Relaxed structures from a DFT study of these cases:
- C on O's site with added F near the interface of amorphous Al2O3 on amorphous InGaZnO4
- C on O's site near the interface of amorphous Al2O3 on amorphous InGaZnO4

They can include metastable forms and reference structures, such as a clean host or a free molecule. Learned potentials proposed many of the starting structures, and made any amorphous part.

A periodic cell (Al52CFGa20In20O157Zn20, charge +3), relaxed in r2SCAN:
271
Lattice="11 0 0 0 11 0 0 0 25.6374" pbc="T T T"
Ga 8.314 3.752 0.311
O 7.558 9.482 0.271
O 0.261 9.926 0.265
In 2.578 3.954 0.499
Zn 6.919 0.256 0.665
Zn 3.53 0.554 0.665
O 5.679 7.22 0.712
Ga 5.694 5.308 1.032
O 8.956 5.342 1.095
In 10.928 6.146 1.109
In 3.538 7.489 1.137
In 9.404 9.09 1.062
O 5.83 3.224 1.157
O 1.372 7.729 1.178
O 3.847 5.367 1.376
O 9.13 2.668 1.597
O 3.103 2.196 1.676
Zn 0.035 2.921 1.669
O 3.298 9.918 1.711
O 0.43 0.98 1.768
Zn 1.436 9.65 1.851
O 0.926 4.553 2.187
O 5.833 0.263 2.416
Ga 5.759 2.114 2.539
O 8.81 10.571 2.528
O 9.703 7.553 2.552
O 6.397 5.547 2.811
Zn 8.486 5.814 2.947
Ga 10.376 0.32 3.096
O 4.224 7.75 3.133
Ga 2.859 2.058 3.466
Zn 8.863 2.899 3.476
O 0.437 9.762 3.57
In 4.252 9.925 3.552
O 7.145 2.15 3.764
O 4.61 2.716 3.893
Zn 4.937 4.72 3.868
O 1.136 6.778 3.91
Ga 1.353 4.915 3.974
Ga 10.794 8.004 3.97
In 6.053 7.321 4.08
In 7.367 10.957 4.125
O 1.578 3.027 4.278
O 9.394 4.551 4.258
O 2.998 0.511 4.479
O 10.082 1.469 4.502
Zn 2.965 7.143 4.544
O 3.203 5.173 4.612
O 5.987 9.398 4.598
O 7.927 6.879 4.845
Zn 1.632 10.221 5.078
O 3.036 8.924 5.275
Ga 5.858 2.536 5.427
O 6.199 4.354 5.443
Zn 0.177 2.917 5.624
O 8.663 10.09 5.574
O 10.548 8.119 5.813
O 0.847 4.846 5.94
In 8.25 4.956 5.914
O 5.058 6.822 5.94
O 6.865 1.119 5.966
In 2.822 4.121 6.443
In 8.444 8.192 6.433
In 9.768 0.6 6.475
Zn 3.026 1.02 6.648
O 4.322 2.516 6.593
Zn 0.092 6.357 6.742
In 4.539 8.613 6.748
O 0.707 10.655 6.731
O 9.794 2.713 7.034
O 1.631 2.472 7.135
O 4.479 10.676 7.149
Zn 5.65 5.425 7.223
O 9.216 6.347 7.334
Ga 0.353 8.975 7.378
O 1.426 7.532 7.643
O 6.758 8.779 7.576
In 6.622 10.947 7.606
O 7.384 4.397 7.761
O 4.042 4.59 8.12
O 8.572 0.476 8.201
Ga 4.489 2.739 8.544
In 8.153 2.609 8.553
O 6.139 1.93 8.722
In 0.235 3.169 8.687
O 10.02 9.07 8.666
O 3.923 8.627 8.831
O 3.413 1.127 9.022
Zn 8.406 5.557 9.012
Ga 4.2 10.442 9.048
O 5.923 6.239 9.086
Zn 2.271 7.329 9.3
O 10.985 1.232 9.491
In 6.347 8.204 9.61
O 9.455 3.921 9.65
O 5.978 10.415 9.671
Zn 1.749 0.959 9.886
O 1.623 4.027 9.979
Ga 4.704 5.271 10.075
In 9.494 10.972 10.068
O 8.281 7.109 10.225
Ga 9.973 7.919 10.153
O 4.491 3.418 10.383
O 0.482 6.949 10.418
O 1.546 9.793 10.444
Zn 6.213 1.296 10.582
O 8.155 1.546 10.59
O 3.343 6.484 10.595
Ga 2.812 3.215 11.213
F 3.615 10.174 11.17
O 9.736 9.366 11.345
C 2.222 9.598 11.395
O 5.744 8.48 11.641
O 2.205 1.554 11.658
In 0.973 5.362 11.66
In 9.211 2.871 11.768
O 5.529 5.759 11.899
Ga 4.414 7.238 11.942
Zn 7.559 6.322 12.015
O 5.426 1.052 12.283
O 0.004 3.608 12.338
O 8.2 4.584 12.445
Zn 5.646 10.182 12.448
O 2.765 4.464 12.533
O 10.148 0.996 12.737
Ga 0.956 1.329 12.995
Ga 9.803 8.998 13.149
O 8.307 7.793 13.21
Zn 4.404 4.771 13.4
O 3.4 7.621 13.361
Ga 2.157 9.081 13.406
O 0.473 8.27 13.574
Ga 6.021 1.991 13.72
O 0.332 5.671 13.683
O 7.862 2.179 13.758
O 1.588 10.813 13.882
O 5.921 3.801 14.014
Al 7.798 4.081 14.085
Al 0.06 3.999 14.164
O 6.435 10.106 14.225
O 0.984 2.491 14.369
Ga 7.176 8.45 14.455
O 9.434 9.896 14.7
In 9.365 1.052 14.811
Al 0.508 6.964 14.796
O 9.427 3.773 14.918
O 7.484 5.622 15.052
O 3.096 9.246 15.122
O 4.149 5.723 15.236
Al 3.695 7.55 15.276
O 5.705 7.594 15.334
O 5.369 1.444 15.397
O 2.018 6.789 15.629
Al 1.987 10.51 15.638
O 3.119 3.427 15.806
Al 5.83 5.691 15.825
Al 6.226 10.949 15.789
O 10.152 7.273 15.883
O 0.72 4.302 16.032
Al 2.492 5.074 16.047
Al 1.446 2.548 16.099
Al 8.571 6.477 16.229
O 8.011 8.302 16.239
O 7.879 0.307 16.295
O 2.321 1.046 16.318
Al 9.838 9.048 16.285
O 0.513 9.742 16.343
Al 4.617 2.762 16.419
O 10.553 1.87 16.506
Al 9.763 3.518 16.725
O 5.742 4.13 16.779
O 5.511 9.767 16.861
Al 6.364 8.172 17.056
O 8.041 2.794 17.302
O 8.914 5.087 17.258
O 4.005 7.679 17.333
O 6.737 6.375 17.391
Al 7.248 4.305 17.695
O 2.744 10.209 17.713
Al 7.905 1.147 17.847
O 2.54 5.248 17.822
O 4.332 1.965 17.946
Al 4.171 9.34 17.911
Al 1.029 9.63 18.044
O 1.566 2.604 18.061
Al 2.674 1.095 18.161
Al 2.746 6.894 18.36
O 10.106 9.116 18.368
O 10.338 3.507 18.515
O 1.366 7.983 18.519
Al 1.191 4.322 18.641
O 6.48 0.521 18.675
Al 10.904 1.793 18.669
O 0.863 0.206 18.839
O 9.335 0.828 18.803
O 6.743 8.476 18.771
O 0.14 5.752 18.857
Al 9.484 5.045 19.21
Al 7.221 6.769 19.228
Al 10.717 7.435 19.227
O 8.967 6.852 19.277
O 7.456 4.769 19.386
Al 5.131 1.529 19.501
Al 9.48 10.286 19.637
O 4.553 9.357 19.676
Al 6.379 9.97 19.839
O 3.354 0.913 19.897
O 3.441 6.763 19.975
O 1.889 4.258 20.347
O 5.936 6.401 20.398
O 0.465 1.916 20.454
O 5.995 2.817 20.477
O 8.007 10.156 20.521
Al 0.977 0.194 20.723
Al 6.141 4.631 20.836
Al 4.836 7.778 20.793
O 5.576 0.367 20.91
O 9.772 4.743 20.94
O 2.091 9.77 20.859
O 0.124 7.497 20.957
Al 3.765 10.507 20.971
Al 2.943 5.491 21.091
O 10.47 10.311 21.052
Al 1.297 3.015 21.481
O 6.198 8.797 21.495
O 4.372 4.589 21.67
Al 6.607 1.675 21.843
Al 0.047 5.814 21.814
Al 1.671 8.184 21.78
O 3.605 8.23 22.056
O 1.804 6.292 22.175
Al 7.597 9.63 22.163
O 8.273 2.357 22.266
O 7.196 4.868 22.326
Al 8.888 4.21 22.399
O 0.983 0.465 22.534
O 2.677 2.463 22.517
O 0.411 3.978 22.634
O 3.862 10.947 22.779
Al 4.131 3.372 22.935
Al 10.609 10.236 22.867
O 6.996 0.117 23.033
O 9.066 9.092 23.01
O 5.604 2.404 23.145
O 9.779 5.964 23.09
Al 2.45 0.856 23.314
O 0.77 8.858 23.286
Al 6.587 5.776 23.725
O 5.027 6.45 23.677
Al 4.138 7.918 23.686
Al 9.271 7.476 23.778
Al 5.348 10.84 23.753
Al 8.71 1.729 23.884
O 10.006 0.542 24.203
O 9.326 3.551 24.227
O 7.578 7.184 24.229
Al 0.116 3.932 24.335
O 5.355 9.141 24.278
O 4.056 3.483 24.702
O 2.831 8.077 24.832
O 2.131 0.525 24.974
Al 5.715 2.651 25.023
Al 1.044 8.416 25.027
O 6.702 4.62 25.107
O 7.506 1.961 25.196
O 1.014 5.159 25.2
O 10.268 7.677 25.24
Al 6.54 8.23 25.231
O 5.198 0.813 25.256
O 0.615 2.593 25.373
Al 0.431 0.758 25.515

A periodic cell (Al52CFGa20In20O157Zn20, charge +2, net moment 1 μB), relaxed in r2SCAN:
271
Lattice="11 0 0 0 11 0 0 0 25.6374" pbc="T T T"
Ga 8.309 3.746 0.325
O 7.588 9.481 0.284
O 0.275 9.93 0.288
In 2.594 3.97 0.505
Zn 6.908 0.25 0.624
Zn 3.541 0.545 0.659
O 5.707 7.221 0.714
Ga 5.718 5.32 1.064
O 8.983 5.324 1.11
In 10.952 6.14 1.116
In 3.568 7.511 1.135
In 9.426 9.079 1.11
O 5.873 3.221 1.179
O 1.387 7.725 1.166
O 3.868 5.385 1.371
O 3.114 2.208 1.633
O 9.118 2.65 1.608
O 3.369 9.839 1.62
Zn 0.025 2.91 1.667
O 0.448 0.98 1.792
Zn 1.498 9.65 1.849
O 0.948 4.522 2.191
O 5.881 0.253 2.359
Ga 5.851 2.086 2.555
O 9.751 7.514 2.588
O 8.9 10.517 2.618
O 6.45 5.552 2.846
Zn 8.534 5.781 2.978
O 4.315 7.744 3.142
Ga 10.467 0.286 3.165
Ga 2.914 2.03 3.425
Zn 8.902 2.838 3.503
In 4.385 9.908 3.463
O 0.53 9.726 3.581
O 7.202 2.069 3.815
O 1.255 6.764 3.848
O 4.667 2.679 3.885
Zn 5.036 4.683 3.917
Ga 1.447 4.904 3.954
Ga 10.894 7.963 3.975
O 3.063 0.4 4.229
In 6.133 7.327 4.161
In 7.5 10.924 4.228
O 1.688 3.01 4.319
O 9.407 4.499 4.278
O 10.147 1.425 4.575
O 3.286 5.153 4.602
Zn 3.066 7.13 4.56
O 6.099 9.4 4.554
O 7.986 6.864 4.968
Zn 1.785 10.213 5.047
O 3.124 8.88 5.34
Ga 5.819 2.431 5.472
O 6.225 4.248 5.505
Zn 0.154 2.934 5.582
O 8.8 10.087 5.708
O 10.688 8.055 5.811
O 0.895 4.835 5.893
O 6.832 1.028 6.019
In 8.289 4.921 5.954
O 5.094 6.803 5.979
In 2.845 4.011 6.366
O 4.246 2.362 6.584
In 8.6 8.178 6.589
In 9.913 0.567 6.67
Zn 0.233 6.325 6.815
O 0.915 10.634 6.76
In 4.526 8.545 6.883
Zn 2.877 0.897 7.003
O 9.775 2.711 7.039
O 1.583 2.466 7.14
Zn 5.667 5.39 7.238
Ga 0.504 8.923 7.34
O 4.466 10.592 7.328
O 9.35 6.237 7.356
O 6.802 8.733 7.63
O 1.586 7.514 7.717
In 6.649 10.88 7.694
O 7.397 4.409 7.819
O 4.051 4.507 8.078
O 8.592 0.449 8.324
O 9.995 8.878 8.43
In 8.139 2.59 8.541
Ga 4.462 2.681 8.522
O 6.108 1.877 8.693
In 0.269 3.142 8.692
Zn 8.504 5.519 9.018
O 4.075 8.546 9.007
O 3.363 1.094 9.065
O 5.863 6.238 9.097
O 0.027 1.138 9.273
Ga 4.242 10.4 9.267
Zn 2.258 7.469 9.502
O 9.513 3.902 9.666
In 6.339 8.181 9.671
O 6.063 10.368 9.822
Zn 1.707 0.845 10.021
O 1.638 3.985 10.017
Ga 4.671 5.228 10.034
Ga 9.911 7.918 10.037
O 8.228 7.071 10.191
In 9.512 0.168 10.313
O 4.511 3.383 10.37
O 0.353 6.87 10.393
O 1.23 9.846 10.404
Zn 6.158 1.427 10.6
O 8.056 1.722 10.58
O 3.287 6.341 10.642
C 1.832 9.044 11.08
F 3.719 10.253 11.134
Ga 2.853 3.185 11.228
O 9.564 9.314 11.239
In 0.994 5.321 11.643
O 2.238 1.548 11.701
In 9.221 2.964 11.724
O 5.526 5.749 11.898
Zn 7.554 6.284 11.967
Ga 4.333 7.174 11.952
O 5.732 8.451 12.009
O 10.153 0.939 12.24
O 5.344 1.239 12.277
O 0.071 3.508 12.379
Zn 5.317 10.351 12.356
O 8.253 4.619 12.488
O 2.758 4.384 12.598
Ga 0.856 1.316 12.872
Ga 9.677 8.966 13.058
O 8.216 7.764 13.201
Ga 2.057 9.073 13.219
O 3.268 7.578 13.322
Zn 4.426 4.719 13.398
O 0.362 8.254 13.482
O 0.224 5.63 13.599
Ga 6.092 1.977 13.738
O 7.949 2.166 13.745
O 1.478 10.781 13.756
Ga 6.651 8.408 13.862
O 5.965 3.784 14.004
Al 7.785 4.115 14.109
O 6.317 10.192 14.11
Al 10.983 3.967 14.175
O 0.495 2.193 14.443
O 9.45 10.009 14.549
Al 0.466 6.94 14.677
In 9.412 1.106 14.886
O 9.364 3.822 14.989
O 7.417 5.646 15.046
O 2.97 9.239 15.032
O 4.108 5.717 15.201
Al 3.577 7.555 15.244
O 5.64 7.634 15.239
O 5.397 1.459 15.402
O 1.946 6.738 15.548
Al 1.852 10.49 15.522
O 3.072 3.36 15.72
Al 6.227 10.93 15.731
Al 5.773 5.745 15.827
O 10.133 7.271 15.754
O 0.753 4.258 15.863
Al 2.467 5.035 15.975
Al 1.345 2.511 16.096
Al 8.546 6.535 16.144
Al 9.752 9.046 16.071
O 7.869 0.318 16.285
O 2.195 1 16.274
O 8.077 8.325 16.293
O 0.393 9.766 16.327
Al 4.581 2.756 16.395
O 10.454 1.911 16.656
Al 9.619 3.536 16.793
O 5.668 4.16 16.769
O 5.476 9.769 16.802
Al 6.447 8.252 16.972
O 3.889 7.683 17.244
O 7.95 2.83 17.333
O 8.84 5.154 17.25
O 6.629 6.429 17.369
Al 7.169 4.369 17.688
O 2.696 10.204 17.718
Al 7.856 1.156 17.849
O 2.465 5.239 17.759
O 4.261 1.953 17.914
Al 4.13 9.324 17.857
O 1.52 2.629 18.028
Al 0.95 9.639 18.035
Al 2.599 1.067 18.138
Al 2.681 6.889 18.311
O 10.288 3.566 18.529
O 1.329 7.987 18.489
O 10.141 9.143 18.521
O 6.423 0.532 18.654
Al 10.844 1.821 18.652
Al 1.149 4.339 18.656
O 6.704 8.523 18.734
O 0.833 0.245 18.823
O 9.271 0.862 18.84
O 0.106 5.787 18.883
Al 9.436 5.101 19.23
Al 7.173 6.824 19.2
O 8.919 6.883 19.315
Al 10.68 7.486 19.253
O 7.408 4.807 19.377
Al 5.074 1.546 19.479
O 4.511 9.365 19.642
Al 9.449 10.32 19.674
Al 6.338 9.99 19.82
O 3.3 0.933 19.89
O 3.406 6.763 19.924
O 1.878 4.265 20.338
O 0.437 1.951 20.441
O 5.901 6.432 20.383
O 5.959 2.834 20.456
O 7.96 10.178 20.522
Al 0.95 0.228 20.717
Al 6.115 4.661 20.825
Al 4.793 7.8 20.755
O 5.53 0.387 20.89
O 2.051 9.787 20.862
Al 3.728 10.522 20.947
O 9.741 4.764 20.952
O 0.095 7.519 20.985
Al 2.923 5.511 21.071
O 10.428 10.383 21.091
Al 1.288 3.024 21.481
O 6.153 8.817 21.479
O 4.353 4.615 21.659
Al 6.58 1.689 21.825
Al 0.025 5.828 21.819
Al 1.642 8.202 21.786
O 3.578 8.222 22.04
O 1.786 6.3 22.165
Al 7.566 9.631 22.154
O 8.253 2.367 22.259
O 7.174 4.883 22.321
Al 8.863 4.219 22.404
O 0.975 0.507 22.533
O 2.677 2.487 22.521
O 0.401 3.987 22.633
O 3.84 10.946 22.766
Al 4.128 3.402 22.934
Al 10.594 10.267 22.882
O 6.967 0.125 23.013
O 9.041 9.103 23.008
O 5.599 2.432 23.134
O 9.772 5.975 23.108
Al 2.445 0.876 23.313
O 0.754 8.885 23.297
Al 6.579 5.784 23.733
O 5.018 6.45 23.678
Al 4.135 7.919 23.669
Al 5.329 10.839 23.734
Al 9.268 7.494 23.786
Al 8.706 1.739 23.875
O 9.995 0.544 24.211
O 9.314 3.555 24.222
O 7.574 7.19 24.227
Al 0.107 3.929 24.334
O 5.359 9.142 24.273
O 4.066 3.504 24.704
O 2.828 8.072 24.813
O 2.128 0.534 24.973
Al 5.715 2.663 25.023
Al 1.048 8.424 25.033
O 6.707 4.627 25.117
O 5.19 0.825 25.226
O 7.502 1.961 25.185
O 1.019 5.148 25.202
Al 6.553 8.243 25.235
O 10.266 7.686 25.253
O 0.584 2.585 25.375
Al 0.432 0.757 25.532

A periodic cell (Al52CFGa20In20O157Zn20, charge +3), relaxed in r2SCAN:
271
Lattice="11 0 0 0 11 0 0 0 25.6374" pbc="T T T"
Ga 8.299 3.72 0.323
O 7.565 9.471 0.289
O 0.255 9.918 0.28
In 2.579 3.947 0.519
Zn 6.894 0.237 0.646
Zn 3.523 0.538 0.66
O 5.68 7.216 0.717
Ga 5.702 5.31 1.047
O 8.972 5.304 1.088
In 10.937 6.125 1.095
In 3.545 7.49 1.15
In 9.406 9.07 1.095
O 5.861 3.201 1.181
O 1.373 7.716 1.176
O 3.857 5.361 1.394
O 9.105 2.633 1.621
O 3.105 2.178 1.666
Zn 0.012 2.895 1.674
O 3.331 9.88 1.692
O 0.424 0.959 1.792
Zn 1.462 9.646 1.842
O 0.934 4.515 2.184
O 5.877 0.227 2.419
Ga 5.831 2.073 2.558
O 9.731 7.499 2.558
O 8.858 10.498 2.622
O 6.434 5.544 2.825
Zn 8.514 5.767 2.943
Ga 10.423 0.276 3.154
O 4.285 7.742 3.15
Ga 2.914 2.016 3.459
Zn 8.897 2.835 3.514
In 4.324 9.907 3.528
O 0.497 9.717 3.579
O 7.183 2.08 3.825
O 4.661 2.679 3.892
Zn 4.992 4.682 3.873
O 1.227 6.744 3.878
Ga 10.864 7.945 3.944
Ga 1.42 4.882 3.952
In 6.109 7.311 4.125
In 7.447 10.914 4.23
O 1.656 2.993 4.295
O 9.387 4.513 4.263
O 3.067 0.458 4.436
O 10.126 1.408 4.576
O 3.259 5.145 4.609
Zn 3.037 7.121 4.582
O 6.026 9.391 4.652
O 7.961 6.885 4.93
Zn 1.716 10.192 5.055
O 3.104 8.895 5.323
Ga 5.879 2.469 5.452
O 6.212 4.296 5.465
Zn 0.189 2.862 5.595
O 8.744 10.076 5.702
O 10.625 8.027 5.777
O 0.873 4.776 5.898
In 8.244 4.942 5.914
O 5.087 6.801 5.967
O 6.89 1.076 6.051
In 2.849 4.038 6.391
O 4.32 2.436 6.587
In 8.562 8.171 6.563
In 9.881 0.53 6.652
Zn 0.129 6.269 6.721
Zn 3.029 0.923 6.788
In 4.637 8.62 6.769
O 0.838 10.579 6.758
O 1.648 2.426 7.145
O 9.815 2.666 7.061
Zn 5.651 5.396 7.23
O 9.28 6.237 7.341
Ga 0.468 8.862 7.3
O 4.514 10.63 7.299
O 1.53 7.41 7.595
O 6.806 8.752 7.637
In 6.671 10.911 7.716
O 7.377 4.373 7.785
O 4.047 4.545 8.104
O 8.618 0.432 8.359
O 10 8.832 8.431
In 8.16 2.587 8.537
Ga 4.49 2.705 8.522
O 6.132 1.89 8.719
In 0.271 3.145 8.668
O 4.054 8.537 8.899
Zn 8.425 5.522 9.002
O 3.445 1.098 9.064
O 5.943 6.219 9.121
Zn 2.445 7.215 9.186
Ga 4.234 10.377 9.238
O 0.044 1.145 9.346
O 9.513 3.922 9.65
In 6.362 8.186 9.665
O 6.04 10.352 9.829
Zn 1.777 1 9.917
O 1.636 4.011 10.001
Ga 9.956 7.898 10.04
Ga 4.757 5.235 10.103
O 1.363 9.655 10.12
O 8.275 7.077 10.213
In 9.506 0.181 10.354
O 4.527 3.397 10.386
O 0.505 7.002 10.451
Zn 6.15 1.465 10.617
O 8.063 1.73 10.601
O 3.35 6.411 10.603
C 1.563 9.19 11.14
F 3.68 10.115 11.134
Ga 2.852 3.221 11.228
O 9.719 9.319 11.26
O 2.252 1.56 11.676
In 9.239 2.985 11.717
In 0.988 5.359 11.652
O 5.531 5.766 11.918
Ga 4.371 7.222 11.949
Zn 7.595 6.311 11.993
O 5.788 8.456 11.996
O 10.177 0.938 12.282
O 5.326 1.229 12.277
Zn 5.327 10.343 12.32
O 0.085 3.534 12.367
O 8.252 4.624 12.484
O 2.766 4.446 12.571
Ga 0.894 1.314 12.88
Ga 9.712 8.983 13.091
O 8.246 7.796 13.202
O 3.274 7.641 13.29
Zn 4.425 4.725 13.418
Ga 2.068 9.062 13.394
O 0.387 8.259 13.547
O 0.193 5.649 13.606
Ga 6.086 1.971 13.737
O 7.942 2.165 13.733
O 1.565 10.792 13.779
Ga 6.696 8.435 13.901
O 5.964 3.782 13.995
Al 7.786 4.112 14.105
O 6.315 10.208 14.107
Al 10.989 3.974 14.172
O 0.54 2.215 14.431
O 9.474 10.019 14.579
Al 0.45 6.924 14.726
In 9.408 1.117 14.881
O 9.368 3.802 14.981
O 7.431 5.656 15.032
O 3.003 9.233 15.099
O 4.126 5.732 15.199
O 5.644 7.645 15.239
Al 3.615 7.553 15.292
O 5.393 1.465 15.404
O 1.966 6.746 15.536
Al 1.912 10.505 15.611
O 3.086 3.384 15.711
Al 6.226 10.938 15.735
Al 5.795 5.748 15.824
O 10.133 7.276 15.813
O 0.759 4.279 15.856
Al 2.475 5.046 15.982
Al 1.352 2.533 16.094
Al 9.762 9.061 16.125
Al 8.531 6.545 16.172
O 7.868 0.32 16.284
O 2.233 1.044 16.283
O 8.066 8.347 16.27
O 0.42 9.778 16.331
Al 4.585 2.766 16.397
O 10.47 1.915 16.641
Al 9.617 3.529 16.793
O 5.68 4.169 16.763
O 5.472 9.775 16.804
Al 6.452 8.268 16.981
O 8.835 5.141 17.246
O 7.952 2.818 17.333
O 3.899 7.681 17.261
O 6.654 6.445 17.354
Al 7.174 4.353 17.696
O 2.698 10.213 17.677
O 2.468 5.247 17.762
Al 7.855 1.148 17.852
O 4.271 1.977 17.923
Al 4.131 9.33 17.866
O 1.521 2.643 18.03
Al 0.954 9.643 18.042
Al 2.609 1.094 18.147
Al 2.685 6.89 18.331
O 10.285 3.562 18.527
O 1.334 7.995 18.497
O 10.128 9.144 18.479
O 6.421 0.529 18.657
Al 10.847 1.821 18.654
Al 1.149 4.345 18.661
O 6.704 8.525 18.739
O 0.846 0.247 18.82
O 9.279 0.853 18.829
O 0.103 5.787 18.867
Al 9.435 5.099 19.225
Al 7.171 6.822 19.204
Al 10.678 7.482 19.243
O 8.919 6.885 19.299
O 7.402 4.811 19.376
Al 5.08 1.55 19.484
O 4.503 9.366 19.645
Al 9.443 10.311 19.666
Al 6.334 9.99 19.829
O 3.307 0.933 19.883
O 3.402 6.761 19.94
O 1.869 4.269 20.344
O 0.436 1.946 20.439
O 5.897 6.432 20.386
O 5.959 2.836 20.462
O 7.959 10.177 20.524
Al 0.947 0.223 20.718
Al 6.109 4.66 20.831
Al 4.788 7.798 20.767
O 5.529 0.387 20.895
O 9.736 4.766 20.945
O 2.054 9.787 20.859
O 0.093 7.516 20.974
Al 3.728 10.527 20.953
Al 2.917 5.508 21.087
O 10.431 10.363 21.077
Al 1.278 3.022 21.483
O 6.148 8.82 21.479
O 4.347 4.61 21.671
Al 6.576 1.689 21.831
Al 0.017 5.828 21.819
Al 1.639 8.2 21.784
O 3.571 8.22 22.049
O 1.776 6.298 22.174
Al 7.562 9.631 22.157
O 8.247 2.363 22.26
O 7.17 4.879 22.323
Al 8.864 4.216 22.404
O 0.965 0.5 22.532
O 2.664 2.483 22.525
O 0.381 3.979 22.632
O 3.836 10.949 22.771
Al 4.117 3.393 22.944
Al 10.587 10.256 22.876
O 6.965 0.124 23.02
O 9.036 9.095 23.006
O 5.587 2.419 23.143
O 9.759 5.967 23.104
Al 2.433 0.87 23.316
O 0.751 8.879 23.294
Al 6.57 5.774 23.734
O 5.009 6.447 23.687
Al 4.123 7.916 23.679
Al 5.324 10.837 23.74
Al 9.254 7.484 23.784
Al 8.694 1.727 23.873
O 9.986 0.536 24.208
O 9.307 3.542 24.227
O 7.563 7.181 24.235
Al 0.1 3.915 24.336
O 5.348 9.139 24.274
O 4.05 3.484 24.717
O 2.822 8.077 24.832
O 2.115 0.52 24.975
Al 5.706 2.651 25.029
Al 1.036 8.416 25.029
O 6.687 4.612 25.116
O 5.186 0.809 25.247
O 7.495 1.95 25.192
O 1.019 5.135 25.197
O 10.26 7.674 25.245
Al 6.533 8.232 25.236
O 0.582 2.575 25.383
Al 0.416 0.746 25.528
